Relaxed structures from a DFT study of interstitial Cu at the coherent twin boundary on (111) in C (Fd-3m)

They can include metastable forms and reference structures, such as a clean host or a free molecule. Learned potentials proposed many of the starting structures, and made any amorphous part.

A guest at one site (C432Cu, charge +1), relaxed in r2SCAN:
433
Lattice="7.5515 -4.3599 0 0 8.7197 0 0 0 37.0507" pbc="T T T"
C 2.506 -0.024 1.445
C 1.218 2.19 1.427
C 6.274 -2.18 1.477
C 5.025 -0.007 1.483
C 7.525 0.01 1.461
C 3.775 2.178 1.455
C 6.282 2.179 1.485
C 2.501 4.368 1.462
C 5.032 4.363 1.463
C 7.535 4.356 1.481
C 1.245 6.538 1.48
C 3.765 6.532 1.477
C 2.498 1.432 1.875
C 7.523 -2.906 1.984
C 3.769 -0.741 1.988
C 6.283 -0.73 2
C 5.029 1.443 1.999
C 7.54 1.456 2
C 3.782 3.646 1.954
C 6.278 3.629 2.001
C 1.217 3.655 1.952
C 2.505 5.814 1.997
C 5.023 5.808 1.997
C 1.245 7.987 1.989
C 2.307 1.526 3.283
C 7.498 -2.907 3.54
C 3.786 -0.78 3.537
C 1.194 3.688 3.506
C 3.76 3.656 3.479
C 1.244 7.992 3.539
C 6.293 -0.735 3.559
C 5.075 1.421 3.557
C 6.275 3.627 3.56
C 0.003 5.822 3.558
C 2.506 5.816 3.552
C 5.026 5.796 3.555
C 2.433 2.997 3.742
C 1.182 0.731 4.001
C 5.048 -1.488 4.076
C 7.543 -1.453 4.075
C 3.96 0.564 4.089
C 6.325 0.722 4.082
C 5.01 2.893 4.081
C 7.541 2.908 4.076
C 1.248 5.108 4.072
C 3.762 5.086 4.067
C 6.268 5.078 4.076
C 2.511 7.265 4.074
Cu 2.908 1.772 4.864
C 6.306 -3.63 5.635
C 5.065 -1.483 5.643
C 1.262 0.727 5.644
C 6.321 0.727 5.644
C 0.009 2.917 5.647
C 1.258 5.1 5.638
C 3.787 5.089 5.635
C 2.519 7.239 5.634
C 0.009 7.27 5.634
C 3.884 0.537 5.695
C 5.055 2.935 5.671
C 2.501 3.015 5.958
C 3.793 -2.189 6.156
C 6.314 -2.191 6.16
C 2.542 -0.064 6.179
C 0.008 -0.001 6.155
C 5.111 -0.043 6.205
C 6.31 2.184 6.164
C 0.017 4.367 6.163
C 2.52 4.43 6.2
C 5.055 4.378 6.163
C 1.26 6.539 6.155
C 1.236 2.209 6.253
C 3.847 2.288 6.339
C 3.792 -2.181 7.712
C 6.309 -2.183 7.716
C 0.014 0.001 7.711
C 2.535 -0.011 7.721
C 5.071 -0.014 7.737
C 6.311 2.182 7.716
C 0.016 4.363 7.717
C 5.052 4.368 7.718
C 1.27 6.543 7.71
C 1.247 2.174 7.763
C 3.815 2.176 7.796
C 2.53 4.394 7.752
C 5.05 -2.903 8.233
C 1.27 -0.728 8.232
C 3.799 -0.733 8.237
C 6.318 -0.733 8.246
C 6.309 3.635 8.231
C 0.016 5.816 8.232
C 2.53 5.83 8.249
C 0.003 1.447 8.254
C 2.53 1.447 8.252
C 5.068 1.445 8.265
C 1.269 3.644 8.253
C 3.796 3.653 8.268
C 5.048 -2.903 9.802
C 1.271 -0.726 9.801
C 3.793 -0.727 9.803
C 6.313 -0.73 9.808
C 0.007 1.449 9.811
C 2.53 1.45 9.811
C 5.059 1.449 9.816
C 1.272 3.638 9.811
C 3.792 3.644 9.817
C 6.307 3.634 9.801
C 0.016 5.815 9.802
C 2.531 5.824 9.809
C 3.791 -2.177 10.321
C 6.306 -2.18 10.324
C 0.012 -0.001 10.321
C 2.531 -0.002 10.32
C 5.052 -0.003 10.324
C 1.27 2.18 10.323
C 3.792 2.181 10.325
C 6.311 2.181 10.323
C 0.015 4.362 10.323
C 2.53 4.367 10.327
C 5.051 4.364 10.323
C 1.271 6.544 10.32
C 3.789 -2.178 11.858
C 6.305 -2.179 11.859
C 0.012 0 11.858
C 2.53 0 11.857
C 5.048 -0.001 11.859
C 1.271 2.181 11.858
C 3.789 2.181 11.859
C 6.308 2.182 11.859
C 0.013 4.362 11.859
C 2.529 4.363 11.86
C 5.049 4.362 11.859
C 1.27 6.542 11.858
C 6.306 -3.632 12.371
C 2.529 -1.452 12.37
C 5.047 -1.453 12.372
C 1.271 0.727 12.369
C 3.788 0.727 12.369
C 6.306 0.728 12.37
C 0.012 2.908 12.37
C 2.529 2.908 12.37
C 5.048 2.908 12.37
C 1.27 5.089 12.371
C 3.789 5.089 12.37
C 0.013 7.268 12.371
C 6.304 -3.632 13.908
C 2.528 -1.452 13.907
C 5.045 -1.453 13.908
C 1.269 0.727 13.906
C 3.786 0.727 13.906
C 6.304 0.728 13.907
C 0.011 2.908 13.907
C 2.528 2.908 13.907
C 5.045 2.908 13.907
C 1.269 5.088 13.907
C 3.787 5.088 13.907
C 0.011 7.268 13.908
C 5.045 -2.906 14.419
C 1.269 -0.726 14.419
C 3.786 -0.726 14.419
C 6.303 -0.726 14.419
C 0.01 1.454 14.418
C 2.527 1.454 14.418
C 5.045 1.454 14.418
C 1.269 3.634 14.418
C 3.786 3.634 14.418
C 6.303 3.634 14.419
C 0.01 5.814 14.419
C 2.527 5.814 14.419
C 5.043 -2.906 15.956
C 1.267 -0.726 15.955
C 3.784 -0.726 15.955
C 6.302 -0.726 15.955
C 0.009 1.454 15.955
C 2.526 1.454 15.955
C 5.043 1.454 15.955
C 1.267 3.634 15.955
C 3.784 3.634 15.955
C 6.302 3.634 15.956
C 0.009 5.814 15.956
C 2.526 5.814 15.955
C 3.784 -2.179 16.467
C 6.301 -2.179 16.467
C 0.008 0.001 16.467
C 2.525 0.001 16.467
C 5.042 0.001 16.467
C 1.267 2.181 16.467
C 3.784 2.181 16.467
C 6.301 2.181 16.467
C 0.008 4.361 16.467
C 2.525 4.361 16.467
C 5.042 4.361 16.467
C 1.267 6.541 16.467
C 3.782 -2.179 18.004
C 6.299 -2.179 18.004
C 0.006 0.001 18.004
C 2.524 0.001 18.004
C 5.041 0.001 18.004
C 1.265 2.181 18.004
C 3.782 2.181 18.004
C 6.299 2.181 18.004
C 0.006 4.36 18.004
C 2.524 4.36 18.004
C 5.041 4.36 18.004
C 1.265 6.54 18.004
C 6.299 -3.633 18.515
C 2.523 -1.453 18.515
C 5.04 -1.453 18.515
C 1.265 0.727 18.515
C 3.782 0.727 18.515
C 6.299 0.727 18.515
C 0.006 2.907 18.515
C 2.523 2.907 18.515
C 5.04 2.907 18.515
C 1.265 5.087 18.515
C 3.782 5.087 18.515
C 0.006 7.267 18.515
C 6.297 -3.633 20.052
C 2.521 -1.453 20.052
C 5.039 -1.453 20.052
C 1.263 0.727 20.052
C 3.78 0.727 20.052
C 6.297 0.727 20.052
C 0.004 2.907 20.052
C 2.521 2.907 20.052
C 5.039 2.907 20.052
C 1.263 5.087 20.052
C 3.78 5.087 20.052
C 0.004 7.267 20.052
C 5.038 -2.906 20.564
C 1.262 -0.726 20.564
C 3.78 -0.726 20.564
C 6.297 -0.726 20.564
C 0.004 1.454 20.564
C 2.521 1.454 20.564
C 5.038 1.454 20.564
C 1.262 3.634 20.564
C 3.78 3.634 20.564
C 6.297 3.634 20.564
C 0.004 5.813 20.564
C 2.521 5.813 20.564
C 5.036 -2.906 22.1
C 1.261 -0.726 22.1
C 3.778 -0.726 22.1
C 6.295 -0.726 22.1
C 0.002 1.453 22.1
C 2.519 1.453 22.1
C 5.036 1.453 22.1
C 1.261 3.633 22.1
C 3.778 3.633 22.1
C 6.295 3.633 22.1
C 0.002 5.813 22.1
C 2.519 5.813 22.1
C 3.777 -2.18 22.612
C 6.295 -2.18 22.612
C 0.002 0 22.612
C 2.519 0 22.612
C 5.036 0 22.612
C 1.26 2.18 22.612
C 3.777 2.18 22.612
C 6.295 2.18 22.612
C 0.002 4.36 22.612
C 2.519 4.36 22.612
C 5.036 4.36 22.612
C 1.26 6.54 22.612
C 3.776 -2.18 24.148
C 6.293 -2.18 24.148
C 0 0 24.148
C 2.517 0 24.148
C 5.034 0 24.148
C 1.259 2.18 24.148
C 3.776 2.18 24.148
C 6.293 2.18 24.148
C 0 4.36 24.148
C 2.517 4.36 24.148
C 5.034 4.36 24.148
C 1.259 6.54 24.148
C 6.292 -3.633 24.66
C 2.517 -1.453 24.66
C 5.034 -1.453 24.66
C 1.258 0.727 24.66
C 3.775 0.727 24.66
C 6.292 0.727 24.66
C 0 2.906 24.66
C 2.517 2.906 24.66
C 5.034 2.906 24.66
C 1.258 5.086 24.66
C 3.775 5.086 24.66
C 0 7.266 24.66
C 5.032 -1.454 26.196
C 7.549 -1.454 26.196
C 1.256 0.726 26.196
C 3.774 0.726 26.196
C 6.291 0.726 26.196
C 2.515 2.906 26.196
C 5.032 2.906 26.196
C 7.549 2.906 26.196
C 1.256 5.086 26.196
C 3.774 5.086 26.196
C 6.291 5.086 26.196
C 2.515 7.266 26.196
C 7.549 -2.907 26.711
C 3.773 -0.727 26.711
C 6.29 -0.727 26.711
C 2.515 1.453 26.711
C 5.032 1.453 26.711
C 7.549 1.453 26.711
C 1.256 3.633 26.711
C 3.773 3.633 26.711
C 6.29 3.633 26.711
C 2.515 5.813 26.711
C 5.032 5.813 26.711
C 1.256 7.993 26.711
C 7.547 -2.907 28.272
C 3.771 -0.727 28.272
C 6.288 -0.727 28.272
C 2.513 1.453 28.272
C 5.03 1.453 28.272
C 7.547 1.453 28.272
C 1.254 3.633 28.272
C 3.771 3.633 28.272
C 6.288 3.633 28.272
C 2.513 5.813 28.272
C 5.03 5.813 28.272
C 1.254 7.993 28.272
C 5.029 -1.454 28.787
C 7.546 -1.454 28.787
C 1.254 0.726 28.787
C 3.771 0.726 28.787
C 6.288 0.726 28.787
C 2.512 2.906 28.787
C 5.029 2.906 28.787
C 7.546 2.906 28.787
C 1.254 5.086 28.787
C 3.771 5.086 28.787
C 6.288 5.086 28.787
C 2.512 7.266 28.787
C 5.028 -1.454 30.322
C 7.545 -1.454 30.322
C 1.252 0.726 30.322
C 3.769 0.726 30.322
C 6.286 0.726 30.322
C 2.51 2.906 30.322
C 5.028 2.906 30.322
C 7.545 2.906 30.322
C 1.252 5.086 30.322
C 3.769 5.086 30.322
C 6.286 5.086 30.322
C 2.51 7.266 30.322
C 6.286 -2.181 30.834
C 2.51 -0.001 30.834
C 5.027 -0.001 30.834
C 7.544 -0.001 30.834
C 1.252 2.179 30.834
C 3.768 2.179 30.834
C 6.286 2.179 30.834
C 2.51 4.359 30.834
C 5.027 4.359 30.834
C 7.544 4.359 30.834
C 1.251 6.539 30.834
C 3.769 6.539 30.834
C 6.284 -2.181 32.37
C 2.508 -0.001 32.371
C 5.025 -0.001 32.37
C 7.542 -0.001 32.371
C 1.25 2.179 32.371
C 3.767 2.179 32.371
C 6.284 2.179 32.371
C 2.508 4.359 32.37
C 5.026 4.359 32.371
C 7.543 4.359 32.37
C 1.25 6.538 32.371
C 3.767 6.539 32.371
C 7.542 -2.907 32.882
C 3.766 -0.728 32.882
C 6.282 -0.727 32.881
C 2.508 1.452 32.883
C 5.025 1.453 32.882
C 7.542 1.453 32.883
C 1.249 3.633 32.882
C 3.767 3.632 32.882
C 6.284 3.633 32.882
C 2.508 5.811 32.882
C 5.025 5.812 32.883
C 1.249 7.991 32.882
C 7.54 -2.907 34.418
C 3.765 -0.729 34.419
C 6.28 -0.726 34.418
C 2.507 1.452 34.421
C 5.024 1.453 34.418
C 7.54 1.453 34.42
C 1.247 3.633 34.419
C 3.766 3.632 34.42
C 6.283 3.633 34.42
C 2.506 5.811 34.418
C 5.024 5.812 34.42
C 1.247 7.99 34.419
C 5.022 -1.454 34.932
C 7.536 -1.452 34.927
C 1.246 0.724 34.93
C 3.766 0.724 34.931
C 6.279 0.727 34.931
C 2.506 2.906 34.931
C 5.026 2.906 34.93
C 7.54 2.905 34.934
C 1.246 5.086 34.931
C 3.766 5.085 34.931
C 6.283 5.086 34.931
C 2.506 7.261 34.929
C 5.021 -1.455 36.472
C 7.53 -1.449 36.459
C 1.243 0.722 36.465
C 3.766 0.721 36.468
C 6.277 0.728 36.469
C 2.504 2.908 36.467
C 5.027 2.907 36.467
C 7.539 2.905 36.475
C 1.243 5.087 36.468
C 3.766 5.086 36.468
C 6.282 5.087 36.469
C 2.505 7.258 36.464
C 6.277 -2.18 36.983
C 2.505 -0.016 36.968
C 5.023 -0.003 36.987
C 7.53 0.005 36.976
C 1.231 2.184 36.96
C 3.772 2.179 36.973
C 6.281 2.179 36.988
C 2.503 4.363 36.978
C 5.029 4.362 36.978
C 7.537 4.357 36.986
C 1.246 6.537 36.986
C 3.764 6.535 36.984

A guest at one site (C432Cu, charge +1), relaxed in r2SCAN:
433
Lattice="7.5515 -4.3599 0 0 8.7197 0 0 0 37.0507" pbc="T T T"
C 6.293 -2.182 1.505
C 2.517 -0.002 1.505
C 5.034 -0.002 1.505
C 1.258 2.177 1.505
C 3.775 2.177 1.505
C 6.293 2.177 1.504
C 0 4.357 1.505
C 2.517 4.357 1.505
C 5.034 4.357 1.505
C 1.258 6.537 1.505
C 3.775 6.537 1.504
C 0 8.717 1.505
C 3.775 -0.729 2.016
C 6.293 -0.729 2.016
C 0 1.451 2.016
C 2.517 1.451 2.016
C 5.034 1.451 2.016
C 1.258 3.631 2.016
C 3.775 3.631 2.016
C 6.293 3.631 2.016
C 0 5.81 2.016
C 2.517 5.811 2.016
C 5.034 5.81 2.016
C 1.258 7.99 2.016
C 3.776 -0.73 3.552
C 6.293 -0.73 3.552
C 0 1.45 3.552
C 2.517 1.45 3.552
C 5.034 1.45 3.552
C 1.259 3.63 3.552
C 3.776 3.63 3.552
C 6.293 3.63 3.552
C 0 5.81 3.552
C 2.517 5.81 3.552
C 5.034 5.81 3.552
C 1.259 7.99 3.552
C 5.035 -1.457 4.064
C 1.259 0.723 4.064
C 3.776 0.723 4.064
C 6.293 0.723 4.064
C 0 2.903 4.064
C 2.517 2.903 4.064
C 5.035 2.903 4.064
C 1.259 5.083 4.064
C 3.776 5.083 4.064
C 6.293 5.083 4.064
C 0 7.263 4.064
C 2.517 7.263 4.064
C 5.035 -1.458 5.6
C 1.259 0.722 5.6
C 3.776 0.722 5.6
C 6.294 0.722 5.6
C 0.001 2.902 5.6
C 2.518 2.902 5.6
C 5.035 2.902 5.6
C 1.259 5.082 5.6
C 3.776 5.082 5.6
C 6.293 5.082 5.6
C 0.001 7.262 5.6
C 2.518 7.262 5.6
C 6.294 -2.185 6.112
C 2.518 -0.004 6.112
C 5.035 -0.005 6.112
C 1.259 2.175 6.112
C 3.776 2.175 6.112
C 6.294 2.175 6.112
C 0.001 4.356 6.112
C 2.518 4.356 6.112
C 5.035 4.355 6.112
C 1.259 6.535 6.112
C 3.777 6.535 6.112
C 0.001 8.715 6.112
C 6.294 -2.185 7.647
C 2.518 -0.005 7.647
C 5.036 -0.005 7.647
C 1.26 2.175 7.647
C 3.777 2.175 7.647
C 6.294 2.175 7.647
C 0.001 4.355 7.647
C 2.518 4.355 7.647
C 5.035 4.355 7.647
C 1.26 6.535 7.647
C 3.777 6.535 7.647
C 0.001 8.714 7.647
C 3.778 -0.733 8.162
C 6.295 -0.733 8.161
C 0.001 1.448 8.162
C 2.519 1.448 8.163
C 5.036 1.448 8.162
C 1.26 3.628 8.162
C 3.777 3.628 8.162
C 6.293 3.627 8.162
C 0.001 5.808 8.162
C 2.518 5.809 8.162
C 5.035 5.808 8.162
C 1.259 7.988 8.162
C 3.779 -0.734 9.722
C 6.296 -0.734 9.721
C 0 1.446 9.723
C 2.519 1.447 9.724
C 5.038 1.446 9.722
C 1.26 3.629 9.723
C 3.777 3.628 9.722
C 6.293 3.626 9.722
C 0.002 5.808 9.724
C 2.519 5.809 9.723
C 5.035 5.807 9.724
C 1.259 7.986 9.722
C 6.294 -2.187 10.239
C 2.519 -0.009 10.237
C 5.041 -0.009 10.235
C 1.259 2.174 10.237
C 3.78 2.174 10.237
C 6.295 2.173 10.24
C 0.002 4.354 10.238
C 2.519 4.357 10.236
C 5.034 4.353 10.239
C 7.549 4.351 10.236
C 1.26 6.535 10.239
C 3.778 6.534 10.24
C 6.293 -2.188 11.775
C 2.521 -0.012 11.77
C 5.044 -0.011 11.767
C 1.258 2.174 11.771
C 3.783 2.174 11.77
C 6.295 2.172 11.778
C 7.546 4.349 11.768
C 0.003 4.355 11.775
C 2.52 4.36 11.77
C 5.034 4.353 11.775
C 1.26 6.535 11.776
C 3.778 6.533 11.779
C 5.039 -1.462 12.291
C 7.55 -1.458 12.286
C 1.251 0.712 12.27
C 3.793 0.711 12.268
C 6.299 0.718 12.29
C 2.522 2.91 12.273
C 5.039 2.901 12.292
C 1.261 5.087 12.285
C 3.777 5.082 12.292
C 6.288 5.076 12.285
C -0.001 7.258 12.291
C 2.519 7.257 12.292
C 5.039 -1.464 13.836
C 7.546 -1.457 13.823
C 1.246 0.706 13.792
C 3.8 0.707 13.789
C 6.301 0.718 13.834
C 2.524 2.914 13.798
C 5.042 2.901 13.837
C 7.55 2.897 13.836
C 1.261 5.09 13.823
C 3.778 5.083 13.837
C 6.284 5.074 13.823
C 2.52 7.255 13.837
C 2.537 1.433 14.218
C 7.53 -2.923 14.315
C 3.785 -0.741 14.341
C 5.05 1.443 14.338
C 1.257 3.649 14.316
C 3.782 3.634 14.342
C 1.254 7.978 14.342
C 6.293 -0.732 14.355
C 6.297 3.628 14.358
C 0.003 5.807 14.356
C 2.519 5.803 14.358
C 5.035 5.806 14.356
C 2.516 1.397 15.646
C 7.515 -2.917 15.861
C 3.787 -0.752 15.894
C 6.29 -0.731 15.912
C 5.069 1.444 15.89
C 1.243 3.648 15.855
C 3.795 3.643 15.895
C 6.302 3.633 15.916
C 0.005 5.806 15.914
C 2.517 5.797 15.917
C 5.035 5.809 15.915
C 1.25 7.967 15.896
C 1.187 2.198 16.14
C 2.517 -0.071 16.346
C 3.873 2.21 16.344
C 6.284 -2.179 16.43
C 0.009 0.004 16.434
C 5.034 -0.004 16.432
C 7.545 -0.004 16.429
C 6.312 2.179 16.433
C 2.515 4.337 16.435
C 5.045 4.365 16.435
C 1.257 6.523 16.434
C 3.777 6.524 16.433
Cu 2.351 1.689 17.331
C 6.274 -2.178 17.998
C 2.528 -0.058 18.044
C 5.05 -0.011 17.996
C 7.543 0.011 17.997
C 6.31 2.185 17.997
C 2.504 4.375 18.019
C 5.035 4.371 17.996
C 7.535 4.363 18.011
C 1.253 6.54 17.994
C 3.774 6.534 17.994
C 3.9 2.196 18.081
C 1.129 2.232 18.335
C 6.282 -3.625 18.519
C 5.027 -1.458 18.514
C 6.297 0.735 18.515
C 5.08 2.934 18.541
C 1.247 5.097 18.52
C 3.775 5.091 18.519
C 2.514 7.242 18.526
C 0.003 7.268 18.518
C 7.474 -1.412 18.57
C 1.184 0.704 18.644
C 3.832 0.701 18.564
C 2.491 3 18.675
C 6.285 -3.628 20.077
C 5.028 -1.451 20.074
C 7.514 -1.431 20.12
C 1.242 0.704 20.141
C 3.784 0.723 20.096
C 6.29 0.733 20.074
C 5.046 2.919 20.091
C 7.549 2.908 20.076
C 1.251 5.095 20.077
C 3.774 5.093 20.077
C 2.513 7.262 20.082
C 2.528 2.935 20.153
C 5.029 -2.901 20.59
C 7.532 -2.901 20.618
C 3.773 -0.73 20.597
C 6.273 -0.713 20.612
C 2.518 1.454 20.614
C 5.039 1.461 20.598
C 7.546 1.459 20.59
C 3.788 3.649 20.622
C 6.296 3.641 20.598
C 1.243 3.652 20.623
C 2.514 5.815 20.593
C 1.253 7.98 20.617
C 5.03 -2.901 22.136
C 7.54 -2.901 22.148
C 3.771 -0.726 22.139
C 6.279 -0.717 22.147
C 2.516 1.455 22.147
C 5.034 1.459 22.14
C 7.546 1.458 22.137
C 6.293 3.64 22.14
C 2.513 5.816 22.137
C 1.255 7.987 22.149
C 1.248 3.645 22.151
C 3.782 3.644 22.151
C 7.547 -4.357 22.656
C 3.772 -2.177 22.65
C 6.284 -2.173 22.656
C 2.514 0 22.655
C 5.027 0.006 22.655
C 7.542 0.008 22.657
C 1.252 2.185 22.654
C 3.776 2.186 22.655
C 6.291 2.186 22.651
C 2.514 4.367 22.656
C 5.035 4.368 22.657
C 1.254 6.539 22.655
C 7.548 -4.357 24.192
C 3.772 -2.177 24.189
C 6.287 -2.175 24.192
C 2.514 0.002 24.191
C 5.028 0.005 24.192
C 7.545 0.006 24.192
C 1.254 2.184 24.19
C 3.773 2.184 24.191
C 6.29 2.184 24.19
C 2.514 4.365 24.192
C 5.034 4.366 24.192
C 1.255 6.541 24.192
C 6.29 -3.629 24.704
C 2.513 -1.451 24.702
C 5.029 -1.449 24.703
C 7.547 -1.449 24.702
C 1.255 0.73 24.702
C 3.772 0.731 24.703
C 6.288 0.731 24.703
C 2.514 2.911 24.702
C 5.032 2.911 24.702
C 7.548 2.909 24.703
C 1.254 5.09 24.704
C 3.773 5.091 24.703
C 6.29 -3.63 26.239
C 2.514 -1.451 26.238
C 7.548 -1.45 26.238
C 5.03 -1.45 26.238
C 1.255 0.73 26.238
C 3.772 0.73 26.238
C 6.289 0.73 26.238
C 2.514 2.91 26.237
C 5.031 2.91 26.238
C 7.548 2.909 26.238
C 1.255 5.089 26.238
C 3.773 5.09 26.238
C 5.031 -2.903 26.753
C 7.548 -2.904 26.753
C 1.255 -0.724 26.753
C 3.772 -0.724 26.753
C 6.289 -0.724 26.753
C 2.514 1.456 26.753
C 5.031 1.456 26.753
C 7.548 1.456 26.753
C 1.255 3.636 26.753
C 3.773 3.636 26.753
C 6.29 3.636 26.753
C 2.514 5.816 26.753
C 5.031 -2.904 28.314
C 7.549 -2.904 28.314
C 1.256 -0.725 28.314
C 3.773 -0.725 28.314
C 6.29 -0.724 28.314
C 2.514 1.455 28.314
C 5.031 1.456 28.314
C 7.549 1.455 28.314
C 1.256 3.635 28.314
C 3.773 3.635 28.313
C 6.29 3.635 28.314
C 2.514 5.815 28.314
C 6.29 -3.631 28.829
C 2.514 -1.451 28.829
C 5.032 -1.451 28.829
C 7.549 -1.451 28.829
C 1.256 0.729 28.829
C 3.773 0.729 28.829
C 6.29 0.729 28.829
C 2.514 2.908 28.829
C 5.032 2.909 28.829
C 7.549 2.908 28.829
C 1.256 5.088 28.829
C 3.773 5.088 28.829
C 6.291 -3.632 30.364
C 2.515 -1.452 30.364
C 5.032 -1.452 30.364
C 7.549 -1.452 30.364
C 1.256 0.728 30.364
C 3.773 0.728 30.364
C 6.29 0.728 30.364
C 2.515 2.908 30.364
C 5.032 2.908 30.364
C 7.549 2.908 30.364
C 1.256 5.088 30.364
C 3.773 5.088 30.364
C 7.549 -4.359 30.875
C 3.773 -2.179 30.875
C 6.291 -2.179 30.875
C 2.515 0.001 30.875
C 5.032 0.001 30.875
C 7.549 0.001 30.875
C 1.256 2.181 30.875
C 3.773 2.181 30.875
C 6.291 2.181 30.875
C 2.515 4.361 30.875
C 5.032 4.361 30.875
C 1.256 6.541 30.875
C 7.55 -4.36 32.412
C 3.774 -2.18 32.412
C 6.291 -2.18 32.412
C 2.515 0 32.412
C 5.032 0 32.412
C 7.55 0 32.412
C 1.257 2.18 32.412
C 3.774 2.18 32.412
C 6.291 2.18 32.412
C 2.515 4.36 32.412
C 5.032 4.36 32.412
C 1.257 6.54 32.412
C 7.55 -2.906 32.923
C 3.774 -0.727 32.923
C 6.291 -0.727 32.923
C 2.515 1.453 32.923
C 5.033 1.453 32.923
C 7.55 1.453 32.923
C 1.257 3.633 32.923
C 3.774 3.633 32.923
C 6.291 3.633 32.923
C 2.515 5.813 32.923
C 5.033 5.813 32.923
C 1.257 7.993 32.923
C 7.55 -2.907 34.46
C 3.774 -0.727 34.46
C 6.292 -0.727 34.46
C 2.516 1.453 34.46
C 5.033 1.453 34.46
C 7.55 1.453 34.46
C 1.257 3.633 34.46
C 3.774 3.633 34.46
C 6.292 3.633 34.46
C 2.516 5.813 34.46
C 5.033 5.813 34.46
C 1.257 7.992 34.46
C 5.033 -1.454 34.971
C 7.55 -1.454 34.971
C 1.257 0.726 34.971
C 3.774 0.726 34.971
C 6.292 0.726 34.971
C 2.516 2.906 34.971
C 5.033 2.906 34.971
C 7.55 2.906 34.971
C 1.257 5.086 34.971
C 3.774 5.086 34.971
C 6.292 5.086 34.971
C 2.516 7.266 34.971
C 5.033 -1.455 36.507
C 7.551 -1.455 36.507
C 1.258 0.725 36.507
C 3.775 0.725 36.507
C 6.292 0.725 36.507
C 2.516 2.905 36.507
C 5.033 2.905 36.507
C 7.551 2.905 36.507
C 1.258 5.085 36.507
C 3.775 5.085 36.507
C 6.292 5.085 36.507
C 2.516 7.265 36.507
C 6.292 -2.182 37.019
C 2.516 -0.002 37.019
C 5.034 -0.002 37.019
C 7.551 -0.002 37.019
C 1.258 2.178 37.019
C 3.775 2.178 37.019
C 6.292 2.178 37.019
C 2.516 4.358 37.019
C 5.034 4.358 37.019
C 7.551 4.358 37.019
C 1.258 6.538 37.019
C 3.775 6.538 37.019
